Relaxed point defects in PbSc2Se4 (P2/m)

Each is one defect in a periodic cell, named by the atoms that it adds and removes. Nearby atoms may have rearranged, and its site needn't be the most stable one. Unless it was free, the lattice is the bulk crystal's, which may come from another functional.

Se in place of one Sc atom (Pb8Sc15Se33, charge -5), relaxed in r2SCAN:
56
Lattice="-4.5855 7.9059 -7.0791 -4.5855 -7.9059 -7.0791 -13.4303 0 0.0044" pbc="T T T"
Pb -15.958 -0.111 -14.049
Se -7.998 -2.04 -12.147
Se -11.537 -0.341 -12.089
Se -14.731 1.942 -12.124
Se -14.714 -1.967 -11.995
Se -18.109 -0.034 -12.026
Se -9.572 1.345 -11.85
Sc -7.281 0.209 -10.779
Sc -16.965 1.995 -10.596
Sc -13.636 -3.955 -10.473
Sc -10.256 -2.087 -10.487
Sc -16.954 -1.996 -10.528
Sc -13.606 0.016 -10.446
Se -12.654 2.075 -9.228
Se -9.046 4.107 -9.212
Se -9.032 -4.07 -9.1
Se -19.239 -2.003 -9.083
Se -19.296 2.003 -9.103
Se -15.863 3.991 -9.073
Se -15.857 -3.931 -8.999
Se -12.491 -2.088 -8.957
Se -15.875 0.032 -9.016
Se -8.952 -0.403 -8.857
Pb -11.166 0.489 -7.376
Pb -11.048 3.632 -7.292
Pb -4.748 -0.054 -7.138
Pb -4.685 3.924 -7.094
Pb -4.653 7.78 -7.112
Pb -11.202 -3.862 -6.997
Pb -4.807 -4.055 -6.896
Se -16.066 -5.622 -5.464
Se -7.021 -3.552 -5.208
Se -3.428 -1.909 -5.161
Se -3.41 1.988 -5.122
Se -13.381 -3.865 -5.002
Se -10.179 -1.863 -5.035
Se -13.495 0.059 -4.98
Se -6.841 0.118 -5.018
Se -13.465 3.942 -4.987
Se -6.822 3.901 -4.97
Se -10.089 2.023 -4.835
Sc -9.018 -3.884 -3.569
Sc -2.329 -3.879 -3.564
Sc -5.709 -1.937 -3.57
Sc -15.739 0.016 -3.592
Sc -12.349 -1.896 -3.506
Sc -9.037 0.047 -3.487
Sc -5.658 1.964 -3.486
Sc -15.661 3.949 -3.534
Sc -12.352 2 -3.449
Se -14.662 -1.971 -2.066
Se -4.505 0.019 -2.054
Se -7.924 -1.895 -2.001
Se -14.661 1.939 -1.962
Se -11.225 0.022 -1.929
Se -7.858 1.956 -1.868

Se in place of one Sc atom (Pb8Sc15Se33, charge -2, atomic moments summing to 0.7 μB), loosely relaxed in r2SCAN:
56
Lattice="-4.5855 7.9059 -7.0791 -4.5855 -7.9059 -7.0791 -13.4303 0 0.0044" pbc="T T T"
Pb -15.929 -0.015 -14.016
Pb -9.118 -0.045 -14.029
Se -17.987 0.02 -12.183
Se -14.651 -2.011 -12.146
Se -11.393 -0.054 -12.113
Se -14.633 1.98 -12.131
Se -7.789 0.423 -11.417
Sc -16.991 -1.956 -10.664
Sc -10.06 1.865 -10.666
Sc -13.619 -3.991 -10.575
Sc -10.226 -2.04 -10.592
Sc -13.58 -0.019 -10.59
Sc -16.959 1.955 -10.616
Sc -13.564 3.938 -10.566
Sc -20.202 4.055 -10.492
Se -19.265 -1.936 -9.205
Se -9.08 -4.013 -9.099
Se -15.842 -3.944 -9.109
Se -15.798 -0.016 -9.115
Se -19.181 2.005 -9.082
Se -12.429 1.954 -9.098
Se -15.771 3.942 -9.073
Se -9.047 3.92 -9.099
Se -12.528 -2.026 -9.045
Se -9.206 -0.105 -8.95
Pb -4.892 -3.8 -7.322
Pb -4.685 -0.013 -7.199
Pb -4.668 3.845 -7.153
Pb -11.35 -0.031 -7.097
Pb -11.239 3.922 -7.081
Pb -11.251 -3.977 -7.043
Se -16.709 -5.319 -5.292
Se -3.486 5.655 -5.152
Se -3.375 -1.947 -5.095
Se -10.104 1.936 -5.057
Se -3.406 1.923 -5.122
Se -13.484 3.906 -5.053
Se -6.783 -3.985 -4.977
Se -13.422 -3.889 -4.981
Se -10.076 -1.981 -5.045
Se -13.481 -0.013 -4.962
Se -6.8 -0.036 -5.019
Se -6.831 3.89 -4.989
Sc -2.327 -0.005 -3.58
Sc -15.712 3.92 -3.565
Sc -12.301 -1.965 -3.466
Sc -5.6 -1.995 -3.532
Sc -8.983 -0.018 -3.494
Sc -5.636 1.926 -3.532
Sc -12.354 1.971 -3.499
Se -4.47 -0.023 -2.066
Se -7.866 -1.988 -1.961
Se -11.176 0.014 -1.984
Se -14.634 1.961 -1.993
Se -7.893 1.954 -1.957
Se -14.579 -1.906 -1.924

Se in place of one Pb atom (Pb7Sc16Se33, charge +2), relaxed in r2SCAN:
56
Lattice="-4.5855 7.9059 -7.0791 -4.5855 -7.9059 -7.0791 -13.4303 0 0.0044" pbc="T T T"
Se -11.25 -0.008 -12.489
Se -21.462 1.771 -12.539
Se -21.343 -1.994 -12.216
Se -14.693 -1.966 -12.189
Se -14.716 1.963 -12.195
Se -18.1 -0.031 -12.12
Sc -6.955 -3.86 -10.667
Sc -10.169 -2.067 -10.667
Sc -17.015 1.993 -10.65
Sc -10.227 2.018 -10.707
Sc -16.974 -2.021 -10.621
Sc -20.275 -0.065 -10.629
Sc -13.848 0.018 -10.519
Sc -6.792 4.157 -10.415
Se -9.126 0.017 -9.273
Se -12.452 -1.901 -9.22
Se -12.461 1.93 -9.205
Se -15.781 3.908 -9.152
Se -9.105 3.893 -9.165
Se -15.742 -3.929 -9.121
Se -9.078 -3.948 -9.102
Se -19.233 -1.979 -9.057
Se -15.894 0.001 -9.074
Se -19.282 1.981 -9.124
Pb -11.372 -3.937 -7.069
Pb -17.92 -3.825 -7.107
Pb -11.285 0.002 -7.075
Pb -11.351 3.922 -7.054
Pb -17.919 3.995 -7.095
Pb -4.706 0.054 -6.987
Se -4.843 -7.586 -6.851
Se -6.771 -3.947 -5.099
Se -10.1 -1.971 -5.101
Se -10.08 1.956 -5.077
Se -6.752 3.924 -5.072
Se -13.591 -3.938 -5.008
Se -3.353 -1.964 -5.042
Se -13.47 0.014 -4.98
Se -6.807 -0.008 -5.008
Se -3.331 1.957 -5.005
Se -13.515 3.833 -4.897
Sc -9.002 -3.961 -3.593
Sc -8.966 3.963 -3.581
Sc -12.31 -1.957 -3.498
Sc -5.649 -1.986 -3.533
Sc -15.698 -0.023 -3.499
Sc -9.028 -0.018 -3.484
Sc -5.64 1.954 -3.513
Sc -12.237 1.886 -3.436
Se -7.905 -2.021 -1.992
Se -11.183 -0.057 -1.955
Se -4.489 -0.017 -2.025
Se -7.909 1.994 -1.989
Se -14.562 -1.905 -1.874
Se -14.475 1.806 -1.708
Pb -6.735 -0.011 -0.043

Sc in place of one Se atom (Pb8Sc17Se31, charge +1), relaxed in r2SCAN:
56
Lattice="-4.5855 7.9059 -7.0791 -4.5855 -7.9059 -7.0791 -13.4303 0 0.0044" pbc="T T T"
Pb -8.883 0.476 -13.578
Se -18.187 0.049 -12.371
Se -8.068 -2.112 -12.172
Se -14.685 -2.035 -12.066
Se -11.416 0.022 -12.082
Se -14.715 1.982 -12.117
Sc -17.071 -1.897 -10.727
Sc -6.949 -0.081 -10.725
Sc -17.064 1.964 -10.704
Sc -10.281 -1.989 -10.595
Sc -13.644 -0.024 -10.561
Sc -13.623 -3.971 -10.466
Sc -10.46 1.977 -10.537
Sc -13.667 3.981 -10.524
Se -19.252 -1.932 -9.234
Se -15.943 0.007 -9.185
Se -9.116 0.051 -9.206
Se -19.32 1.956 -9.225
Se -15.967 3.916 -9.159
Se -9.11 3.886 -9.215
Se -9.1 -3.964 -9.1
Se -12.526 -1.959 -8.98
Se -12.603 1.971 -8.971
Se -15.815 -4.02 -8.919
Pb -4.707 -0.105 -7.13
Pb -4.747 3.982 -7.063
Sc -14.824 -5.945 -7.038
Pb -11.098 -3.901 -7.041
Pb -11.282 0.02 -7.035
Pb -11.238 3.925 -7.033
Pb -11.051 7.839 -7.035
Pb -4.663 -4.13 -6.906
Se -13.719 -4.119 -5.297
Se -3.438 -1.979 -5.095
Se -3.465 1.942 -5.105
Se -6.91 -3.964 -4.979
Se -10.161 -1.926 -4.952
Se -13.465 -0.022 -4.98
Se -6.856 0.018 -4.97
Se -13.467 3.928 -5.045
Se -10.114 1.972 -4.95
Se -6.876 3.912 -4.932
Sc -15.724 3.918 -3.573
Sc -2.293 -3.844 -3.525
Sc -5.681 -2 -3.542
Sc -8.975 0 -3.451
Sc -2.291 0.033 -3.536
Sc -12.424 2.005 -3.468
Sc -5.632 1.97 -3.519
Sc -12.368 -1.857 -3.369
Se -4.508 -0.02 -2.053
Se -14.656 -1.977 -2.016
Se -14.685 1.977 -2.046
Se -7.914 -1.993 -1.913
Se -11.207 0.075 -1.825
Se -7.991 1.954 -1.746

Sc in place of one Se atom (Pb8Sc17Se31, charge +3), loosely relaxed in r2SCAN:
56
Lattice="-4.5855 7.9059 -7.0791 -4.5855 -7.9059 -7.0791 -13.4303 0 0.0044" pbc="T T T"
Pb -9.24 0.24 -13.868
Se -18.281 0.029 -12.326
Se -8.037 -1.96 -12.171
Se -14.728 -2.02 -12.065
Se -11.482 0.017 -12.062
Se -14.74 1.984 -12.129
Sc -17.061 -1.921 -10.695
Sc -17.082 1.959 -10.728
Sc -13.585 -3.94 -10.556
Sc -10.286 -1.964 -10.591
Sc -6.922 -0.135 -10.526
Sc -13.672 -0.016 -10.55
Sc -10.497 1.976 -10.511
Sc -13.674 3.971 -10.541
Se -15.962 -0.002 -9.203
Se -9.144 0.068 -9.172
Se -19.317 1.976 -9.198
Se -15.979 3.925 -9.201
Se -9.122 3.879 -9.205
Se -9.088 -3.948 -9.126
Se -19.234 -1.99 -9.106
Se -12.534 -1.96 -8.999
Se -12.628 1.979 -8.954
Se -15.777 -4.05 -8.89
Sc -14.66 -5.908 -7.229
Pb -4.64 -0.051 -7.084
Pb -11.262 3.927 -7.054
Pb -4.681 3.977 -7.063
Pb -11.059 7.839 -7.056
Pb -11.099 -3.869 -7.032
Pb -11.297 0.024 -7.029
Pb -4.631 -4.217 -6.799
Se -13.778 -4.177 -5.359
Se -3.429 -1.988 -5.101
Se -3.401 1.969 -5.11
Se -6.898 -3.973 -4.987
Se -6.821 0.026 -4.981
Se -10.112 1.979 -4.956
Se -13.478 3.931 -5.004
Se -6.843 3.93 -4.957
Se -10.164 -1.921 -4.945
Se -13.451 -0.016 -4.942
Sc -5.582 1.983 -3.55
Sc -15.729 3.936 -3.55
Sc -2.302 -3.833 -3.493
Sc -5.686 -2.004 -3.535
Sc -15.715 0.008 -3.535
Sc -8.943 -0.003 -3.5
Sc -12.405 2.012 -3.466
Sc -12.321 -1.795 -3.325
Se -4.497 -0.009 -2.058
Se -14.657 -1.986 -2.011
Se -14.673 1.985 -1.982
Se -7.923 -1.985 -1.926
Se -11.168 0.079 -1.801
Se -7.948 1.981 -1.793

Sc in place of one Se atom (Pb8Sc17Se31, charge +5), loosely relaxed in r2SCAN:
56
Lattice="-4.5855 7.9059 -7.0791 -4.5855 -7.9059 -7.0791 -13.4303 0 0.0044" pbc="T T T"
Se -21.299 1.838 -12.387
Se -7.967 -1.983 -12.196
Se -14.653 1.972 -12.056
Se -14.674 -2.053 -12.024
Se -11.442 -0.036 -12.042
Sc -13.469 -3.982 -10.576
Sc -10.248 -2.036 -10.589
Sc -10.347 1.947 -10.564
Sc -7.102 -0.07 -10.508
Sc -13.592 -0.046 -10.503
Sc -16.806 2.16 -10.483
Sc -13.563 3.976 -10.473
Sc -16.815 -2.225 -10.43
Se -15.952 -0.022 -9.253
Se -19.176 1.899 -9.263
Se -19.18 -1.961 -9.188
Se -9.034 3.856 -9.193
Se -9.012 -3.991 -9.137
Se -9.136 -0.009 -9.083
Se -12.469 -2.017 -8.979
Se -12.5 1.952 -8.97
Se -15.812 4.026 -9.01
Se -15.751 -4.024 -8.873
Se -12.517 -5.948 -8.827
Sc -14.751 -5.773 -7.268
Pb -4.627 -0.012 -7.072
Pb -4.681 3.88 -7.054
Pb -10.916 7.825 -7.068
Pb -4.921 7.792 -7.058
Pb -10.987 -3.902 -7.007
Pb -4.967 -3.945 -7.037
Pb -11.286 -0.015 -6.987
Pb -11.151 3.879 -7.046
Se -13.527 -4.326 -5.305
Se -3.395 -2.023 -5.155
Se -3.356 1.927 -5.118
Se -6.865 -3.986 -4.965
Se -13.426 -0.065 -4.957
Se -6.782 3.878 -4.972
Se -13.389 3.958 -4.976
Se -10.084 -1.952 -4.921
Se -6.761 -0.006 -4.946
Se -10.058 1.938 -4.933
Sc -15.748 -4.018 -3.649
Sc -15.691 -0.077 -3.585
Sc -15.698 3.934 -3.599
Sc -5.612 -2.026 -3.513
Sc -8.891 -0.023 -3.464
Sc -12.374 1.927 -3.515
Sc -5.525 1.944 -3.535
Sc -12.249 -1.843 -3.36
Se -14.605 -2.097 -2.108
Se -4.431 -0.046 -1.996
Se -14.639 1.933 -2.026
Se -7.831 -1.989 -1.879
Se -11.147 0.1 -1.765

Sc in place of one Se atom (Pb8Sc17Se31, charge -1), loosely relaxed in r2SCAN:
56
Lattice="-4.5855 7.9059 -7.0791 -4.5855 -7.9059 -7.0791 -13.4303 0 0.0044" pbc="T T T"
Pb -15.672 -0.025 -14.098
Se -18.18 0.13 -12.366
Se -8.067 -1.998 -12.191
Se -14.73 -1.981 -12.065
Se -14.711 2.001 -12.102
Se -11.543 0.004 -12.04
Sc -6.995 0.04 -10.741
Sc -17.044 1.989 -10.671
Sc -10.346 2.052 -10.651
Sc -6.884 -3.932 -10.627
Sc -17.021 -2.001 -10.563
Sc -10.284 -1.941 -10.616
Sc -13.649 -3.928 -10.523
Sc -13.646 0.02 -10.513
Sc -13.571 4.003 -10.545
Se -19.266 -1.911 -9.2
Se -15.955 0.032 -9.158
Se -9.153 0.057 -9.172
Se -19.28 2.003 -9.163
Se -15.953 3.995 -9.199
Se -9.109 -3.925 -9.146
Se -9.157 3.996 -9.092
Se -15.831 -3.967 -8.989
Se -12.523 -1.954 -8.977
Se -12.59 2.008 -8.97
Sc -14.81 -5.889 -7.13
Pb -4.732 -0.155 -7.088
Pb -11.253 0.063 -7.075
Pb -11.275 3.967 -7.058
Pb -4.724 3.987 -7.141
Pb -4.827 -7.782 -6.997
Pb -11.063 -3.867 -7.021
Pb -3.576 -5.673 -5.472
Se -13.567 -3.983 -5.271
Se -3.473 2.018 -5.156
Se -3.496 -1.899 -5.103
Se -13.472 0.04 -5.057
Se -6.916 -3.87 -4.998
Se -10.142 -1.901 -4.992
Se -6.889 0.068 -4.973
Se -10.137 2 -4.978
Se -13.503 3.979 -5.018
Se -6.877 3.969 -4.978
Sc -12.51 -2.046 -3.66
Sc -2.433 -3.929 -3.591
Sc -5.709 -1.961 -3.561
Sc -15.756 0.023 -3.622
Sc -5.646 2.016 -3.565
Sc -12.453 2.006 -3.467
Sc -9.035 0.038 -3.441
Se -14.674 -2 -2.165
Se -4.524 0.047 -2.076
Se -14.711 1.993 -2.065
Se -7.958 -1.923 -1.887
Se -11.227 0.114 -1.863
Se -7.953 2.011 -1.823

Sc in place of one Se atom (Pb8Sc17Se31, charge -3), loosely relaxed in r2SCAN:
56
Lattice="-4.5855 7.9059 -7.0791 -4.5855 -7.9059 -7.0791 -13.4303 0 0.0044" pbc="T T T"
Sc -20.454 0.004 -13.725
Pb -17.954 -0.006 -12.516
Se -14.529 -1.954 -12.077
Se -7.939 -1.937 -12.144
Se -7.932 1.944 -12.135
Se -14.524 1.951 -12.082
Se -11.313 0 -11.879
Sc -13.489 -3.954 -10.599
Sc -16.821 -1.958 -10.617
Sc -16.821 1.958 -10.623
Sc -13.489 3.955 -10.597
Sc -10.153 -1.996 -10.502
Sc -20.143 -0.012 -10.491
Sc -13.556 0 -10.528
Sc -10.15 1.989 -10.498
Se -15.707 -3.993 -9.116
Se -8.961 -3.969 -9.129
Se -15.707 3.993 -9.112
Se -8.958 3.969 -9.132
Se -19.075 -2.011 -9.038
Se -12.396 -2.029 -8.972
Se -15.716 0.001 -9.042
Se -8.981 -0.004 -9.046
Se -19.074 2.006 -9.045
Se -12.394 2.027 -8.974
Pb -11.216 -4.27 -7.062
Pb -17.936 -0.006 -7.104
Pb -11.212 4.269 -7.06
Pb -17.941 -3.962 -7.037
Pb -11.236 0 -7.048
Pb -17.949 3.953 -7.048
Se -13.412 -3.961 -5.111
Se -16.718 -1.974 -5.122
Se -9.995 -2.008 -5.136
Se -6.69 0 -5.094
Se -16.725 1.971 -5.122
Se -9.995 2.01 -5.139
Se -13.411 3.967 -5.118
Se -6.674 -3.99 -5.021
Se -13.436 -0.002 -5.001
Se -6.676 3.988 -5.027
Sc -15.632 -3.975 -3.615
Sc -12.256 -2.056 -3.645
Sc -8.841 0 -3.589
Sc -12.26 2.059 -3.649
Sc -15.64 3.98 -3.628
Sc -5.541 -1.951 -3.541
Sc -5.547 1.956 -3.539
Sc -2.251 0.008 -3.406
Se -11.141 0.002 -2.177
Se -14.473 -2.168 -2.133
Se -7.8 -1.937 -2.068
Se -7.804 1.942 -2.07
Se -14.476 2.178 -2.143
Se -4.475 0.003 -2.05
Pb -1.013 0.011 -0.306

Sc in place of one Se atom (Pb8Sc17Se31, charge +2, atomic moments summing to 0.7 μB), loosely relaxed in r2SCAN:
56
Lattice="-4.5855 7.9059 -7.0791 -4.5855 -7.9059 -7.0791 -13.4303 0 0.0044" pbc="T T T"
Pb -9.165 0.257 -13.823
Se -18.213 0.035 -12.33
Se -8.045 -1.994 -12.178
Se -14.707 -2.026 -12.065
Se -11.467 0.02 -12.077
Se -14.729 1.982 -12.123
Sc -17.06 -1.922 -10.686
Sc -17.069 1.967 -10.71
Sc -10.291 -1.971 -10.598
Sc -6.906 -0.104 -10.603
Sc -13.61 -3.968 -10.491
Sc -13.664 -0.021 -10.548
Sc -10.486 1.973 -10.516
Sc -13.664 3.973 -10.539
Se -15.942 0.007 -9.187
Se -9.123 0.062 -9.196
Se -19.318 1.977 -9.197
Se -15.954 3.925 -9.175
Se -9.109 3.881 -9.216
Se -9.093 -3.946 -9.121
Se -19.251 -1.97 -9.144
Se -12.531 -1.959 -8.985
Se -12.623 1.976 -8.958
Se -15.809 -4.008 -8.939
Sc -14.755 -5.927 -7.117
Pb -4.672 -0.07 -7.104
Pb -4.717 3.978 -7.053
Pb -11.099 -3.89 -7.043
Pb -11.292 0.026 -7.037
Pb -11.249 3.927 -7.04
Pb -11.058 7.84 -7.046
Pb -4.592 -4.17 -6.86
Se -13.724 -4.116 -5.3
Se -3.433 -1.984 -5.101
Se -3.432 1.967 -5.097
Se -6.886 -3.977 -5
Se -10.155 -1.926 -4.955
Se -13.463 -0.012 -4.966
Se -6.839 0.023 -4.976
Se -10.111 1.976 -4.954
Se -13.481 3.927 -5.023
Se -6.855 3.93 -4.953
Sc -15.726 3.939 -3.56
Sc -2.285 -3.836 -3.503
Sc -5.687 -2.006 -3.54
Sc -8.96 0.002 -3.471
Sc -2.291 0.018 -3.539
Sc -12.406 2.007 -3.466
Sc -5.628 1.982 -3.521
Sc -12.357 -1.849 -3.373
Se -4.499 -0.019 -2.06
Se -14.66 -1.982 -2.009
Se -14.677 1.987 -1.991
Se -7.92 -1.991 -1.922
Se -11.197 0.063 -1.832
Se -7.96 1.962 -1.775

Sc in place of one Se atom (Pb8Sc17Se31, charge +4, atomic moments summing to 0.5 μB), loosely relaxed in r2SCAN:
56
Lattice="-4.5855 7.9059 -7.0791 -4.5855 -7.9059 -7.0791 -13.4303 0 0.0044" pbc="T T T"
Pb -15.83 -0.051 -13.979
Se -21.302 1.857 -12.376
Se -7.955 -1.998 -12.209
Se -11.424 -0.035 -12.056
Se -14.629 1.965 -12.092
Se -14.664 -2.046 -12.045
Sc -13.482 -3.98 -10.575
Sc -10.235 -2.031 -10.601
Sc -10.325 1.946 -10.576
Sc -16.847 2.089 -10.581
Sc -7.062 -0.071 -10.536
Sc -13.583 -0.045 -10.523
Sc -13.569 3.967 -10.498
Sc -16.803 -2.209 -10.44
Se -19.175 1.894 -9.258
Se -19.171 -1.961 -9.18
Se -15.912 -0.019 -9.227
Se -9.022 3.858 -9.191
Se -9.002 -3.978 -9.14
Se -9.115 -0.011 -9.101
Se -15.835 3.965 -9.077
Se -12.457 -2.013 -8.994
Se -12.492 1.955 -8.989
Se -15.732 -4.046 -8.864
Sc -14.673 -5.831 -7.196
Pb -4.606 -0.011 -7.075
Pb -11.152 3.904 -7.061
Pb -4.66 3.871 -7.058
Pb -4.89 7.795 -7.063
Pb -10.982 -3.902 -7.03
Pb -4.929 -3.941 -7.033
Pb -11.313 -0.009 -6.985
Se -13.525 -4.212 -5.306
Se -3.392 -2.015 -5.13
Se -3.352 1.927 -5.102
Se -6.842 -3.97 -4.964
Se -6.764 -0.004 -4.958
Se -13.384 3.942 -4.977
Se -6.772 3.873 -4.969
Se -10.085 -1.948 -4.939
Se -13.44 -0.055 -4.934
Se -10.059 1.939 -4.945
Sc -15.73 -4.014 -3.641
Sc -15.681 3.929 -3.596
Sc -5.609 -1.998 -3.486
Sc -2.315 -0.067 -3.533
Sc -8.892 -0.027 -3.472
Sc -12.361 1.927 -3.492
Sc -5.521 1.926 -3.51
Sc -12.264 -1.87 -3.38
Se -14.61 -2.093 -2.079
Se -4.486 -0.041 -1.959
Se -14.636 1.941 -2.002
Se -7.855 -2 -1.896
Se -11.143 0.071 -1.783
Se -7.908 1.973 -1.788

Pb in place of one Se atom (Pb9Sc16Se31, charge -2), loosely relaxed in r2SCAN:
56
Lattice="-4.5855 7.9059 -7.0791 -4.5855 -7.9059 -7.0791 -13.4303 0 0.0044" pbc="T T T"
Pb -15.873 0.005 -14.135
Pb -9.166 0.035 -14.025
Se -14.668 -1.976 -12.16
Se -7.992 -2.035 -12.131
Se -18.024 -0.01 -12.126
Se -11.427 -0.032 -12.071
Se -14.669 1.975 -12.136
Sc -20.329 -0.018 -10.655
Sc -10.201 1.975 -10.667
Sc -13.616 -3.953 -10.601
Sc -16.966 -1.979 -10.632
Sc -10.24 -1.994 -10.59
Sc -13.589 0.005 -10.575
Sc -16.952 1.974 -10.6
Sc -13.586 3.945 -10.581
Se -15.815 -3.956 -9.161
Se -19.227 -1.954 -9.151
Se -9.091 -3.97 -9.116
Se -15.818 -0.013 -9.104
Se -9.105 -0.008 -9.122
Se -19.2 1.981 -9.05
Se -15.82 3.966 -9.114
Se -9.114 3.962 -9.114
Se -12.51 -1.994 -9.035
Se -12.501 1.977 -9.049
Pb -11.26 -0.001 -7.089
Pb -4.633 -0.036 -7.111
Pb -11.271 3.954 -7.084
Pb -4.625 4 -7.119
Pb -11.302 -3.96 -7.049
Pb -4.574 -3.995 -6.972
Pb -16.534 -5.925 -5.411
Se -10.075 -1.98 -5.091
Se -3.414 -1.924 -5.067
Se -13.512 0.005 -5.078
Se -10.101 1.976 -5.09
Se -3.414 1.98 -5.116
Se -13.512 3.945 -5.064
Se -13.447 -3.951 -5.046
Se -6.839 -3.926 -4.998
Se -6.813 0.003 -5.019
Se -6.807 3.95 -5.024
Sc -2.33 -3.936 -3.562
Sc -12.378 -1.975 -3.569
Sc -15.715 -0.004 -3.558
Sc -5.657 -1.962 -3.521
Sc -9.041 -0.002 -3.517
Sc -12.386 1.972 -3.544
Sc -5.65 1.978 -3.546
Sc -15.711 3.951 -3.537
Se -14.632 -1.992 -2.093
Se -11.237 -0.005 -2.08
Se -7.924 -1.961 -1.959
Se -4.507 0.014 -2.043
Se -14.629 1.967 -2.019
Se -7.913 1.973 -1.982

Pb in place of one Se atom (Pb9Sc16Se31, charge -1, atomic moments summing to 0.5 μB), loosely relaxed in r2SCAN:
56
Lattice="-4.5855 7.9059 -7.0791 -4.5855 -7.9059 -7.0791 -13.4303 0 0.0044" pbc="T T T"
Pb -9.165 0.006 -14.067
Se -14.676 -1.976 -12.167
Se -7.978 -2.034 -12.133
Se -18.067 0.004 -12.126
Se -11.407 -0.006 -12.087
Se -14.681 1.975 -12.143
Sc -13.617 -3.953 -10.598
Sc -16.963 -1.981 -10.637
Sc -10.233 -1.995 -10.606
Sc -6.872 -0.073 -10.598
Sc -13.601 -0.005 -10.596
Sc -16.954 1.977 -10.591
Sc -10.271 1.973 -10.629
Sc -13.596 3.957 -10.603
Se -15.818 -3.953 -9.142
Se -9.095 -3.965 -9.116
Se -19.209 -1.982 -9.131
Se -12.503 -1.985 -9.05
Se -15.817 -0.012 -9.115
Se -9.1 0.014 -9.145
Se -12.506 1.977 -9.053
Se -9.106 3.94 -9.143
Se -15.814 3.966 -9.124
Se -19.2 1.981 -9.035
Pb -11.286 -7.901 -7.073
Pb -11.298 -3.96 -7.066
Pb -11.283 -0.001 -7.074
Pb -4.624 -0.023 -7.09
Pb -11.295 3.953 -7.067
Pb -4.618 3.983 -7.101
Pb -4.578 -3.969 -7.014
Pb -16.495 -5.926 -5.389
Se -10.083 -1.978 -5.094
Se -3.402 -1.926 -5.065
Se -13.505 0.009 -5.08
Se -10.098 1.975 -5.085
Se -3.409 1.98 -5.116
Se -13.51 3.944 -5.063
Se -13.486 -3.964 -5.05
Se -6.818 -3.953 -5.012
Se -6.816 0.002 -5.023
Se -6.812 3.953 -5.024
Sc -12.378 -1.975 -3.575
Sc -15.718 0.003 -3.563
Sc -2.297 -3.884 -3.504
Sc -5.653 -1.959 -3.536
Sc -9.036 -0.001 -3.514
Sc -12.383 1.972 -3.537
Sc -5.653 1.976 -3.547
Sc -15.718 3.943 -3.54
Se -14.615 -1.964 -2.073
Se -11.238 -0.007 -2.064
Se -7.919 -1.97 -1.972
Se -4.506 0.007 -2.046
Se -14.631 1.967 -2.014
Se -7.918 1.976 -1.984

Pb in place of one Sc atom (Pb9Sc15Se32, charge +1), relaxed in r2SCAN:
56
Lattice="-4.5855 7.9059 -7.0791 -4.5855 -7.9059 -7.0791 -13.4303 0 0.0044" pbc="T T T"
Se -14.685 -1.982 -12.178
Se -7.971 -1.985 -12.174
Se -21.296 1.978 -12.209
Se -14.684 1.977 -12.159
Se -11.419 -0.05 -12.143
Se -18.08 -0.006 -12.127
Sc -16.95 -1.997 -10.622
Sc -10.234 -2.04 -10.62
Sc -20.249 -0.024 -10.631
Sc -13.649 -0.028 -10.609
Sc -16.953 1.979 -10.622
Pb -10.235 1.981 -10.627
Se -15.808 -3.954 -9.123
Se -9.08 -3.961 -9.12
Se -19.213 -1.981 -9.065
Se -12.5 -1.988 -9.068
Se -15.819 -0.003 -9.118
Se -9.054 -0.049 -9.099
Se -19.217 1.981 -9.081
Se -15.822 3.963 -9.118
Se -9.051 4.006 -9.1
Se -12.604 1.977 -9.037
Pb -11.296 -3.957 -7.085
Pb -17.976 -3.945 -7.1
Pb -11.34 -0.004 -7.062
Pb -4.591 0.009 -7.079
Pb -4.59 3.95 -7.076
Pb -11.335 3.96 -7.06
Se -6.837 -3.898 -5.069
Se -10.102 -1.969 -5.098
Se -3.384 -1.96 -5.097
Se -10.103 1.979 -5.091
Se -3.38 1.979 -5.097
Se -13.497 -3.942 -5.045
Se -13.511 0.004 -5.041
Se -6.806 0.011 -5.042
Se -6.805 3.945 -5.045
Se -13.507 3.952 -5.041
Sc -15.669 -3.923 -3.554
Sc -9.067 -3.922 -3.531
Sc -12.364 -1.948 -3.542
Sc -5.65 -1.913 -3.545
Sc -15.721 0.016 -3.548
Sc -9.013 0.012 -3.534
Sc -12.364 1.975 -3.543
Sc -5.649 1.979 -3.544
Sc -15.722 3.945 -3.55
Sc -9.008 3.943 -3.537
Se -14.631 -1.969 -1.987
Se -7.914 -1.961 -1.994
Se -11.223 0.005 -2.037
Se -4.495 0.011 -2.044
Se -14.625 1.981 -1.993
Se -7.919 1.977 -1.992
Pb -13.398 -0.002 -0.022
Pb -6.709 0.006 -0.012
